Relaxed structures from a DFT study of a Si vacancy near the interface of SiO2 on the polar faces of 4H-SiC

They can include metastable forms and reference structures, such as a clean host or a free molecule. Learned potentials proposed many of the starting structures, and made any amorphous part.

A periodic cell (C182H16O126Si239, charge +1, net moment 1 μB), relaxed in HSE06:
563
Lattice="10.6704 11.089 0 -11.524 11.089 0 -0.8096 0.6209 25.9901" pbc="T T T"
O -1.89 16.777 0.392
C 4.116 4.666 0.531
C 3.671 15.703 0.511
C 3.195 7.622 0.645
C 0.998 5.293 0.738
C -4.931 6.857 0.705
C -7.912 7.62 0.651
C -2.813 9.027 0.703
C 7.553 12.125 0.742
C -6.565 12.735 0.654
C 4.524 12.721 0.667
C 1.907 2.375 0.773
C -1.062 3.038 0.806
C -4.04 3.881 0.786
C -1.893 6.059 0.808
C 6.322 6.973 0.842
C 0.201 8.278 0.809
C 8.178 8.876 0.838
C -5.783 9.817 0.789
C 5.304 9.832 0.803
C 2.331 10.549 0.767
C -8.778 10.552 0.768
C -0.654 11.186 0.765
C 10.414 11.161 0.804
C -3.545 12.131 0.756
C 1.499 13.441 0.774
C -1.446 14.081 0.815
C -4.419 15.026 0.756
C 0.653 16.33 0.76
C -0.275 19.332 0.778
Si 2.776 5.856 1.192
Si 2.398 16.925 1.192
Si -3.229 7.314 1.349
Si -6.203 8.086 1.345
Si -4.054 10.318 1.283
Si 7.02 10.332 1.308
Si -7.872 13.999 1.251
Si 3.23 13.976 1.252
Si -2.7 15.335 1.326
Si 5.337 16.209 1.3
Si -5.715 16.274 1.325
Si 1.469 19.895 1.348
Si 0.626 3.574 1.401
Si -2.339 4.312 1.399
Si -0.208 6.576 1.446
Si 4.886 8.113 1.37
Si 1.91 8.811 1.354
Si -1.102 9.485 1.378
Si -7.052 11.046 1.369
Si 4.037 11.049 1.381
Si -10.062 11.74 1.401
Si 1.051 11.73 1.392
Si -4.901 13.281 1.357
Si 6.186 13.26 1.365
Si 0.243 14.62 1.426
Si -0.561 17.609 1.355
Si -1.586 20.534 1.409
Si -1.865 12.409 1.52
Si 9.215 12.444 1.519
C -3.984 18.736 1.536
C -3.705 18.472 3.044
C 2.76 5.845 3.135
C 2.337 16.929 3.129
C -3.214 7.319 3.232
C -6.211 8.074 3.221
C 4.865 8.089 3.238
C 1.907 8.806 3.239
C -4.056 10.313 3.195
C 7.028 10.334 3.21
C -7.056 11.039 3.242
C 6.176 13.246 3.246
C -4.919 13.253 3.23
C -7.892 13.991 3.17
C 3.205 13.987 3.173
C -2.759 15.49 3.175
C -5.788 16.205 3.197
C 5.31 16.202 3.199
C -0.687 17.644 3.191
C 1.474 19.893 3.224
C 0.63 3.608 3.274
C -2.351 4.357 3.269
C -0.213 6.571 3.296
C -1.093 9.521 3.259
C 4.035 11.042 3.255
C -10.048 11.757 3.271
C 1.049 11.752 3.267
C -1.911 12.475 3.342
C 9.182 12.478 3.346
C 0.212 14.686 3.28
C -1.521 20.613 3.266
Si 2.349 4.128 3.83
Si 4.45 6.352 3.83
Si -4.497 8.571 3.84
Si 6.572 8.601 3.832
Si -6.207 14.483 3.845
Si 1.933 15.212 3.834
Si -4.082 16.732 3.775
Si 4.034 17.434 3.831
Si 1.064 18.159 3.816
Si -1.982 18.897 3.812
Si 0.217 1.897 3.931
Si -0.644 4.844 3.9
Si -3.65 5.596 3.858
Si 1.503 7.073 3.86
Si -1.51 7.803 3.891
Si -7.486 9.307 3.863
Si 3.599 9.317 3.881
Si 0.621 10.022 3.887
Si -2.367 10.746 3.907
Si 8.724 10.758 3.908
Si -5.345 11.521 3.86
Si 5.741 11.533 3.877
Si -8.332 12.271 3.862
Si 2.762 12.27 3.868
Si -0.205 12.974 3.934
Si -3.215 13.735 3.86
Si 7.878 13.726 3.9
Si 4.893 14.481 3.852
Si -1.064 15.929 3.869
Si 0.193 21.116 3.883
C 2.348 4.128 5.736
C -3.652 5.599 5.746
C 4.455 6.349 5.725
C -4.504 8.568 5.734
C 6.588 8.574 5.727
C -5.349 11.512 5.747
C -3.22 13.74 5.739
C -6.206 14.476 5.736
C 4.89 14.474 5.747
C 1.923 15.216 5.733
C -1.077 15.942 5.738
C -4.071 16.709 5.682
C 4.028 17.436 5.727
C 1.053 18.16 5.711
C -1.956 18.89 5.709
C 0.205 1.899 5.799
C -0.65 4.851 5.773
C 1.497 7.076 5.75
C -1.51 7.81 5.77
C -7.49 9.305 5.752
C 3.605 9.311 5.767
C 0.622 10.031 5.777
C -2.371 10.758 5.779
C 8.723 10.758 5.779
C 5.741 11.513 5.761
C -8.336 12.265 5.758
C 2.758 12.266 5.764
C -0.221 12.986 5.797
C 7.873 13.724 5.775
C 0.194 21.119 5.768
Si -2.795 15.467 6.343
Si -5.785 16.211 6.337
Si -0.654 17.671 6.342
Si -3.663 18.425 6.342
Si 0.645 3.631 6.385
Si -2.366 4.364 6.377
Si 2.766 5.847 6.385
Si -0.213 6.581 6.374
Si -3.229 7.33 6.364
Si -6.21 8.07 6.37
Si 4.884 8.073 6.37
Si 1.908 8.8 6.396
Si -1.085 9.533 6.402
Si -4.08 10.28 6.396
Si 7.014 10.284 6.397
Si -7.057 11.029 6.387
Si 4.037 11.032 6.399
Si -10.039 11.759 6.404
Si 1.058 11.757 6.409
Si -1.943 12.491 6.377
Si 9.155 12.487 6.389
Si -4.933 13.234 6.365
Si 6.162 13.232 6.384
Si -7.906 13.985 6.387
Si 3.191 13.984 6.391
Si 0.218 14.72 6.372
Si 5.306 16.204 6.363
Si 2.334 16.937 6.372
Si 1.478 19.886 6.376
Si -1.518 20.616 6.378
C -2.364 4.36 8.25
C -5.37 5.117 8.241
C -0.209 6.585 8.245
C -3.233 7.336 8.235
C -1.949 12.487 8.245
C -4.938 13.22 8.245
C 0.218 14.724 8.245
C -2.793 15.456 8.221
C -5.79 16.208 8.221
C -0.642 17.677 8.218
C -3.662 18.426 8.216
C 0.648 3.631 8.258
C 2.763 5.845 8.277
C -6.209 8.068 8.26
C 4.887 8.07 8.26
C -9.189 8.797 8.264
C 1.908 8.801 8.28
C -1.085 9.539 8.28
C -4.082 10.284 8.282
C 7.014 10.284 8.283
C -7.06 11.023 8.279
C 4.035 11.026 8.289
C -10.042 11.76 8.287
C 1.053 11.763 8.291
C 9.151 12.482 8.256
C 6.155 13.22 8.261
C -7.906 13.977 8.28
C 3.188 13.979 8.284
C 2.331 16.938 8.266
C -1.514 20.621 8.263
Si -1.054 3.108 8.85
Si -1.932 6.118 8.825
Si -1.485 14.201 8.834
Si -4.529 14.952 8.82
Si 6.566 14.951 8.837
Si -2.362 17.21 8.807
Si 1.056 5.348 8.912
Si -4.931 6.835 8.887
Si -7.907 7.569 8.91
Si 3.19 7.569 8.916
Si 0.199 8.304 8.902
Si -2.799 9.049 8.902
Si -5.787 9.787 8.92
Si 5.309 9.788 8.922
Si -8.763 10.524 8.909
Si 2.333 10.526 8.918
Si -11.76 11.265 8.9
Si -0.665 11.271 8.903
Si -3.648 12.011 8.909
Si 7.449 12.01 8.917
Si -6.637 12.744 8.933
Si 4.457 12.745 8.943
Si -9.611 13.492 8.924
Si 1.483 13.495 8.92
Si -7.484 15.701 8.909
Si 3.607 15.703 8.913
Si 0.624 16.442 8.896
Si -5.358 17.925 8.877
Si -0.229 19.392 8.887
Si -3.228 20.138 8.893
C -1.043 3.093 10.707
C -1.934 6.123 10.669
C -1.472 14.186 10.693
C -4.54 14.939 10.668
C 6.556 14.939 10.683
C -2.362 17.212 10.653
C 1.053 5.343 10.817
C -4.931 6.833 10.78
C -7.904 7.57 10.812
C 3.194 7.569 10.817
C 0.195 8.297 10.788
C -2.802 9.048 10.792
C -5.788 9.786 10.821
C 5.309 9.786 10.823
C -8.769 10.524 10.796
C 2.328 10.527 10.802
C -11.765 11.273 10.79
C -0.669 11.278 10.791
C -3.645 12.014 10.816
C 7.451 12.014 10.823
C -9.615 13.499 10.826
C 1.48 13.503 10.822
C -7.483 15.699 10.814
C 3.611 15.702 10.816
C 0.624 16.435 10.803
C -5.357 17.921 10.772
C -0.233 19.385 10.775
C -3.23 20.136 10.786
C -6.643 12.74 10.86
C 4.453 12.742 10.867
Si -2.364 4.356 11.09
Si -2.792 15.447 11.079
Si -5.326 5.096 11.385
Si 2.766 5.844 11.449
Si -0.257 6.562 11.395
Si -3.215 7.301 11.385
Si -9.201 8.8 11.411
Si 1.897 8.801 11.417
Si -1.084 9.546 11.391
Si -4.077 10.283 11.435
Si 7.019 10.282 11.439
Si -10.052 11.764 11.404
Si 1.044 11.768 11.403
Si -1.938 12.519 11.445
Si -4.918 13.256 11.441
Si 0.175 14.715 11.446
Si -5.751 16.183 11.378
Si 2.336 16.935 11.446
Si -0.686 17.652 11.383
Si -3.642 18.39 11.376
Si -1.511 20.632 11.386
Si -1.51 1.425 11.452
Si 0.604 3.621 11.457
Si -6.197 8.062 11.461
Si 4.902 8.061 11.459
Si -7.076 11 11.478
Si 4.022 11.001 11.481
Si 6.179 13.256 11.45
Si -7.922 13.99 11.497
Si 3.173 13.994 11.496
C -2.358 4.338 12.812
C -2.786 15.428 12.801
C -5.281 5.083 13.263
C -0.285 6.531 13.292
C -3.197 7.269 13.277
C -9.221 8.795 13.284
C 1.877 8.797 13.289
C -1.081 9.56 13.258
C -4.079 10.281 13.322
C 7.016 10.282 13.329
C -10.051 11.765 13.261
C 1.048 11.769 13.258
C -5.707 16.17 13.257
C 2.355 16.948 13.349
C -0.714 17.62 13.281
C -3.625 18.357 13.269
C -1.511 20.645 13.253
C -1.517 1.45 13.426
C 0.562 3.623 13.409
C 2.784 5.857 13.352
C -6.18 8.055 13.402
C 4.919 8.054 13.399
C -7.082 10.981 13.401
C 4.019 10.981 13.402
C -1.943 12.543 13.419
C -4.904 13.268 13.371
C 6.193 13.269 13.379
C 0.135 14.717 13.397
C -7.944 14.008 13.461
C 3.153 14.013 13.456
Si -0.905 4.792 13.841
Si -3.46 5.436 13.787
Si -1.501 7.815 13.838
Si -1.332 15.883 13.83
Si -3.887 16.525 13.778
Si -1.93 18.901 13.832
Si -2.743 2.881 13.869
Si -6.545 6.297 13.917
Si 4.555 6.297 13.914
Si 1.421 7.071 13.889
Si -10.483 10.042 13.875
Si 0.617 10.048 13.879
Si -2.369 10.776 13.923
Si 8.727 10.772 13.926
Si -3.17 13.972 13.861
Si 0.991 18.16 13.884
Si 0.22 1.869 13.995
Si 2.244 4.196 14.039
Si -4.433 8.527 13.955
Si 6.663 8.525 13.954
Si -7.546 9.214 14.031
Si 3.554 9.214 14.03
Si -5.357 11.52 13.959
Si 5.738 11.524 13.971
Si -8.37 12.233 13.967
Si 2.732 12.239 13.957
Si -0.204 12.964 13.984
Si -6.176 14.504 13.952
Si 4.92 14.506 13.956
Si 1.815 15.287 14.035
C -2.38 4.406 15.128
C -2.805 15.497 15.118
H 1.263 7.141 15.336
H 0.828 18.228 15.331
O -6.313 6.156 15.546
O 4.796 6.16 15.542
O -1.556 7.945 15.467
O -10.438 10.2 15.519
O 0.669 10.22 15.523
O -1.985 19.024 15.462
O -4.103 8.562 15.584
O 6.993 8.554 15.583
O -7.781 8.937 15.649
O 3.325 8.935 15.646
O -2.362 10.512 15.553
O 8.737 10.502 15.556
O -5.464 11.54 15.575
O 5.619 11.565 15.588
O -8.591 12.105 15.598
O 2.522 12.122 15.586
O -0.003 12.75 15.644
O -6.011 14.718 15.581
O 5.081 14.718 15.586
O 0.411 1.642 15.656
O 1.986 4.485 15.654
O 1.555 15.572 15.651
Si -2.607 9.002 16.119
Si -3.034 20.08 16.119
H -2.397 4.446 16.213
Si -10.016 11.614 16.223
Si 1.098 11.638 16.213
H -2.822 15.538 16.203
Si -6.342 16 16.51
Si 4.747 15.999 16.516
H -0.739 1.733 17.117
Si 2.394 5.135 17.09
O 2.435 6.749 17.084
Si -8.03 8.242 17.11
Si 3.064 8.246 17.107
Si -5.309 11.837 17.14
H -1.137 12.864 17.073
Si 1.962 16.22 17.088
O 2.014 17.833 17.079
Si 5.753 11.857 17.159
O -4.085 12.872 17.322
O 6.984 12.876 17.366
O 3.439 15.649 17.399
O -7.65 15.658 17.393
O -4.841 5.278 17.652
O -2.34 8.939 17.686
O -6.644 12.537 17.746
O -5.261 16.358 17.651
O -2.768 20.009 17.686
O -6.575 8.195 17.797
O 4.513 8.191 17.804
O -9.925 11.452 17.828
O 1.223 11.503 17.815
O 4.418 12.565 17.771
O -5.028 10.404 17.85
O 6.033 10.416 17.856
O -1.513 12.642 17.933
O -1.121 1.515 17.976
O -9.038 9.074 18.069
O 2.065 9.1 18.051
O 1.508 4.59 18.329
O 1.063 15.69 18.326
Si -2.925 13.234 18.384
Si 8.151 13.238 18.419
O -2.387 3.769 18.538
Si -5.518 9.071 18.632
Si 5.56 9.077 18.637
O -2.822 14.852 18.555
O -2.149 6.468 18.706
O -2.588 17.556 18.748
Si -2.703 7.978 18.927
Si 1.476 10.325 18.929
Si -3.15 19.067 18.937
O -4.314 8.073 19.035
Si -9.64 10.289 18.952
O -4.76 19.164 19.028
Si -6.986 13.296 19.139
Si -5.226 5.047 19.248
Si 4.101 13.331 19.171
Si -5.673 16.122 19.241
O -8.55 13.676 19.261
O 2.554 13.762 19.359
O -6.065 14.569 19.411
O 5.055 14.584 19.426
Si -2.407 5.072 19.499
Si -2.858 16.151 19.522
Si 1.883 3.703 19.646
H -6.279 5.942 19.719
O 0.07 10.025 19.656
Si 1.41 14.847 19.677
H -6.724 17.022 19.703
O -0.339 21.051 19.747
O -3.355 12.495 19.761
O 7.722 12.552 19.823
O -6.22 9.563 19.988
O 4.868 9.57 19.997
O -3.885 5.244 20.134
O -8.585 10.646 20.149
O -4.341 16.316 20.144
O 0.523 3.016 20.191
O 2.512 10.661 20.15
O 0.062 14.108 20.191
O -2.032 8.57 20.258
O -6.578 12.252 20.294
O 4.514 12.271 20.31
O -2.511 19.685 20.272
O -1.322 4.854 20.671
Si -7.043 10.759 20.663
Si 4.056 10.775 20.673
O -1.791 15.923 20.714
Si -0.994 9.667 20.814
O 2.458 4.632 20.876
O 1.858 15.847 20.909
Si -1.467 20.754 20.865
Si -0.51 3.602 21.304
O -1.855 10.94 21.321
O 9.243 10.977 21.338
Si -2.871 12.201 21.264
Si 8.244 12.254 21.314
Si -0.986 14.646 21.311
O -2.03 13.507 21.735
O -1.548 2.46 21.758
O 1.098 6.683 21.759
O 0.3 17.692 22.005
O -0.205 8.999 22.067
Si 1.691 5.231 22.176
O -6.603 10.665 22.222
O 4.516 10.677 22.227
O -4.194 11.982 22.19
O -0.822 20.064 22.191
O 6.94 11.999 22.269
Si 1.096 16.303 22.273
O 0.438 4.216 22.493
O -0.075 15.191 22.559
Si 0.252 7.628 22.762
Si -0.412 18.743 22.991
Si -5.49 11.506 23.057
Si 5.641 11.462 23.102
O -1.067 6.791 23.236
O 2.589 5.493 23.506
O 2.067 16.553 23.547
O -1.768 18.104 23.736
O -6.3 12.65 23.835
O 4.838 12.574 23.935
O 1.236 7.907 24.029
O -2.225 4.451 24.131
O 0.677 19.04 24.15
O 3.725 14.765 24.224
O -6.031 5.99 24.306
O -7.172 8.175 24.285
O -4.42 8.243 24.298
O -2.388 10.393 24.348
O 6.166 10.487 24.28
O -4.939 10.645 24.299
O 0.015 11.26 24.343
O -1.763 13.139 24.325
O -7.36 14.803 24.261
O -2.8 15.641 24.306
O -1.325 2.006 24.355
O 4.044 8.219 24.384
O -8.703 10.123 24.354
O 2.412 10.114 24.353
O -11.102 11.224 24.369
O -8.894 12.682 24.392
O 2.221 12.667 24.388
O -6.405 17.1 24.427
O -4.669 19.181 24.404
Si -1.468 5.871 24.492
O -2.823 21.424 24.496
Si 3.261 16.236 24.606
Si -7.813 16.275 24.637
Si -5.781 7.508 24.827
Si -8.65 8.573 24.8
Si 2.504 8.564 24.789
Si -3.781 9.674 24.839
Si -7.432 13.298 24.758
Si 3.677 13.275 24.776
Si -1.954 16.932 24.821
Si 5.415 7.521 24.94
Si 7.32 9.584 24.939
Si -9.594 11.326 24.918
Si 1.518 11.316 24.915
Si -1.453 11.633 24.89
Si 9.636 11.613 24.946
Si -2.277 3.112 25.073
Si -2.725 14.183 25.098
O -0.064 5.661 25.318
O -0.435 16.66 25.348
O -2.516 6.755 25.367
O -4.071 13.225 25.369
O 7.042 13.219 25.361
H 1.011 3.008 25.67
H -4.824 4.491 25.681
H -0.628 8.853 25.705
H -6.618 10.447 25.687
H 4.466 10.462 25.701
H 0.598 14.082 25.672
H -5.263 15.605 25.654
H -1.079 19.991 25.676
